Relaxed structures: P63/mmc Ti2GaC(0001) on Im-3m W(110)

5 cells of Ti2GaC(0001) on 6 of W(110), with [1-100] along [1-1-1]; the film is strained by +3.1% and +1.0% in the plane and −0.9% along its normal. The learned potential PET-MAD placed the film on the substrate, for up to three pairs of terminations. DFT then relaxed up to 6 Å on each side of the interface, with the rest of the substrate held and the rest of the film rigid, and the same atoms of each slab alone.

The interface (10 C, 10 Ga, 20 Ti and 36 W atoms), relaxed in r2SCAN+rVV10:
76
Lattice="5.4713 0 0 -2.7356 7.7376 0 0 0 38.4" pbc="T T F"
W 0.913 1.292 6.978
W 3.648 1.292 6.978
W 0.001 3.872 6.978
W 2.737 3.872 6.978
W -0.911 6.451 6.978
W 1.825 6.451 6.978
W 0.001 0.001 9.129
W 2.737 0.001 9.129
W -0.911 2.58 9.129
W 1.825 2.58 9.129
W -1.823 5.16 9.129
W 0.913 5.16 9.129
W 0.912 1.29 11.357
W 3.648 1.29 11.357
W 0 3.869 11.357
W 2.736 3.869 11.357
W -0.912 6.448 11.357
W 1.824 6.448 11.357
W 1.819 2.575 13.585
W 4.555 2.575 13.59
W 0.908 5.152 13.592
W 3.642 5.152 13.583
W -0.005 7.736 13.591
W 2.732 7.733 13.589
W 0.889 1.291 15.832
W 3.627 1.288 15.815
W 2.74 3.849 15.83
W -0.005 3.857 15.813
W -0.916 6.442 15.82
W 1.82 6.434 15.817
W 5.417 0.033 18.043
W 0.994 5.158 18.01
W -0.094 7.669 18.001
W 1.794 2.562 18.076
W 4.514 2.565 18.083
W -1.778 5.13 18.065
Ti 3.077 0.512 20.496
Ti 0.302 1.951 20.491
Ti 2.982 3.56 20.453
Ti 0.167 5.034 20.499
Ti 3.001 6.579 20.486
C -0.644 6.637 21.631
C 4.857 0.411 21.666
C 2.098 1.99 21.671
C -0.66 3.501 21.663
C 2.047 5.066 21.654
Ti 1.189 0.42 22.764
Ti 3.918 1.981 22.771
Ti 1.172 3.518 22.771
Ti -1.58 5.067 22.762
Ti 1.16 6.614 22.757
Ga 2.987 0.426 24.939
Ga 0.252 1.973 24.939
Ga 2.987 3.521 24.939
Ga 0.252 5.068 24.939
Ga 2.987 6.616 24.939
Ti 1.172 0.425 27.081
Ti 3.907 1.972 27.081
Ti 1.172 3.52 27.081
Ti -1.564 5.067 27.081
Ti 1.172 6.615 27.081
C 4.82 0.423 28.209
C 2.084 1.971 28.209
C -0.652 3.518 28.209
C 2.084 5.066 28.209
C -0.652 6.614 28.209
Ti 2.997 0.424 29.348
Ti 0.261 1.972 29.348
Ti 2.997 3.519 29.348
Ti 0.261 5.067 29.348
Ti 2.997 6.614 29.348
Ga 1.19 0.424 31.449
Ga 3.926 1.972 31.449
Ga 1.19 3.519 31.449
Ga -1.545 5.067 31.449
Ga 1.19 6.614 31.449

The strained slab of P63/mmc Ti2GaC(0001) alone (10 C, 10 Ga and 20 Ti atoms), relaxed in r2SCAN+rVV10:
40
Lattice="5.4713 0 0 -2.7356 7.7376 0 0 0 24" pbc="T T F"
Ti 2.982 0.386 6.53
Ti 0.247 1.933 6.53
Ti 2.982 3.481 6.53
Ti 0.247 5.028 6.53
Ti 2.982 6.576 6.53
C 4.803 0.386 7.62
C 2.067 1.933 7.62
C -0.669 3.481 7.62
C 2.067 5.029 7.62
C -0.669 6.576 7.62
Ti 1.155 0.385 8.775
Ti 3.89 1.933 8.775
Ti 1.155 3.48 8.775
Ti -1.581 5.028 8.775
Ti 1.155 6.575 8.775
Ga 2.96 0.391 10.934
Ga 0.224 1.939 10.934
Ga 2.96 3.486 10.934
Ga 0.224 5.034 10.934
Ga 2.96 6.581 10.934
Ti 1.144 0.39 13.076
Ti 3.88 1.938 13.076
Ti 1.144 3.485 13.076
Ti -1.591 5.032 13.076
Ti 1.144 6.58 13.076
C 4.792 0.389 14.204
C 2.056 1.936 14.204
C -0.679 3.484 14.204
C 2.057 5.031 14.204
C -0.679 6.579 14.204
Ti 2.969 0.39 15.343
Ti 0.233 1.937 15.343
Ti 2.969 3.485 15.343
Ti 0.233 5.032 15.343
Ti 2.969 6.58 15.343
Ga 1.163 0.39 17.444
Ga 3.899 1.937 17.444
Ga 1.163 3.485 17.444
Ga -1.573 5.032 17.444
Ga 1.163 6.58 17.444

The interface (10 C, 10 Ga, 20 Ti and 36 W atoms), relaxed in r2SCAN+rVV10:
76
Lattice="5.4713 0 0 -2.7356 7.7376 0 0 0 38.4" pbc="T T F"
W 0.913 1.292 7.093
W 3.648 1.292 7.093
W 0.001 3.872 7.093
W 2.737 3.872 7.093
W -0.911 6.451 7.093
W 1.825 6.451 7.093
W 0.001 0.001 9.244
W 2.737 0.001 9.244
W -0.911 2.58 9.244
W 1.825 2.58 9.244
W -1.823 5.16 9.244
W 0.913 5.16 9.244
W 0.912 1.29 11.472
W 3.648 1.29 11.472
W 0 3.869 11.472
W 2.736 3.869 11.472
W -0.912 6.448 11.472
W 1.824 6.448 11.472
W 1.826 2.571 13.707
W 4.558 2.573 13.704
W 0.913 5.152 13.703
W 3.645 5.152 13.705
W 0.003 7.733 13.704
W 2.736 7.733 13.701
W 0.914 1.281 15.943
W 3.648 1.275 15.942
W -0.001 3.851 15.923
W -0.922 6.445 15.931
W 1.82 6.442 15.927
W 2.742 3.853 15.955
W 0.885 5.125 18.095
W 2.681 7.722 18.15
W 1.84 2.539 18.178
W -0.878 2.603 18.163
W -1.809 5.186 18.153
W -0.029 7.696 18.158
Ga 3.948 1.149 20.341
Ga 1.711 6.172 20.315
Ga 1.221 0.12 20.408
Ga 0.658 3.54 20.355
Ga 3.449 3.76 20.373
Ti 2.163 1.421 22.525
Ti -0.573 6.001 22.468
Ti -0.629 2.894 22.57
Ti 2.099 4.497 22.557
Ti 2.186 7.591 22.551
C 3.079 6.027 23.646
C 0.32 7.568 23.622
C 0.333 1.383 23.684
C 3.042 2.945 23.697
C 0.299 4.483 23.674
Ti 3.96 1.371 24.796
Ti 1.228 2.934 24.797
Ti -1.504 4.49 24.783
Ti 1.233 6.037 24.777
Ti -1.477 7.568 24.775
Ga 2.155 1.387 26.96
Ga -0.581 2.934 26.96
Ga 2.155 4.482 26.96
Ga -0.581 6.029 26.96
Ga 2.155 7.577 26.96
Ti 3.967 1.387 29.106
Ti 1.231 2.935 29.106
Ti -1.505 4.482 29.106
Ti 1.231 6.03 29.106
Ti -1.505 7.578 29.106
C 0.319 1.387 30.239
C 3.054 2.935 30.239
C 0.319 4.482 30.239
C 3.054 6.03 30.239
C 0.319 7.577 30.239
Ti 2.14 1.386 31.34
Ti -0.596 2.934 31.34
Ti 2.14 4.481 31.34
Ti -0.596 6.029 31.34
Ti 2.14 7.577 31.34

The strained slab of P63/mmc Ti2GaC(0001) alone (10 C, 10 Ga and 20 Ti atoms), relaxed in r2SCAN+rVV10:
40
Lattice="5.4713 0 0 -2.7356 7.7376 0 0 0 24" pbc="T T F"
Ga 3.944 1.369 6.524
Ga 1.223 2.893 6.524
Ga -1.468 4.459 6.522
Ga 1.268 5.988 6.525
Ga -1.498 7.505 6.524
Ti 2.148 1.338 8.628
Ti -0.586 2.887 8.631
Ti 2.153 4.431 8.628
Ti -0.58 5.981 8.628
Ti 2.151 7.533 8.627
C 0.33 1.341 9.781
C 3.066 2.887 9.78
C 0.332 4.436 9.78
C 3.068 5.984 9.776
C 0.331 7.531 9.779
Ti 3.982 1.341 10.894
Ti 1.248 2.89 10.894
Ti -1.489 4.438 10.893
Ti 1.249 5.985 10.892
Ti -1.488 7.531 10.893
Ga 2.166 1.34 13.074
Ga -0.569 2.888 13.074
Ga 2.166 4.435 13.074
Ga -0.569 5.982 13.074
Ga 2.166 7.53 13.074
Ti 3.978 1.341 15.22
Ti 1.243 2.888 15.22
Ti -1.493 4.436 15.22
Ti 1.243 5.983 15.22
Ti -1.493 7.53 15.22
C 0.33 1.34 16.353
C 3.066 2.888 16.353
C 0.33 4.435 16.353
C 3.066 5.983 16.353
C 0.33 7.53 16.353
Ti 2.152 1.339 17.454
Ti -0.584 2.887 17.454
Ti 2.152 4.434 17.454
Ti -0.584 5.982 17.454
Ti 2.152 7.529 17.454
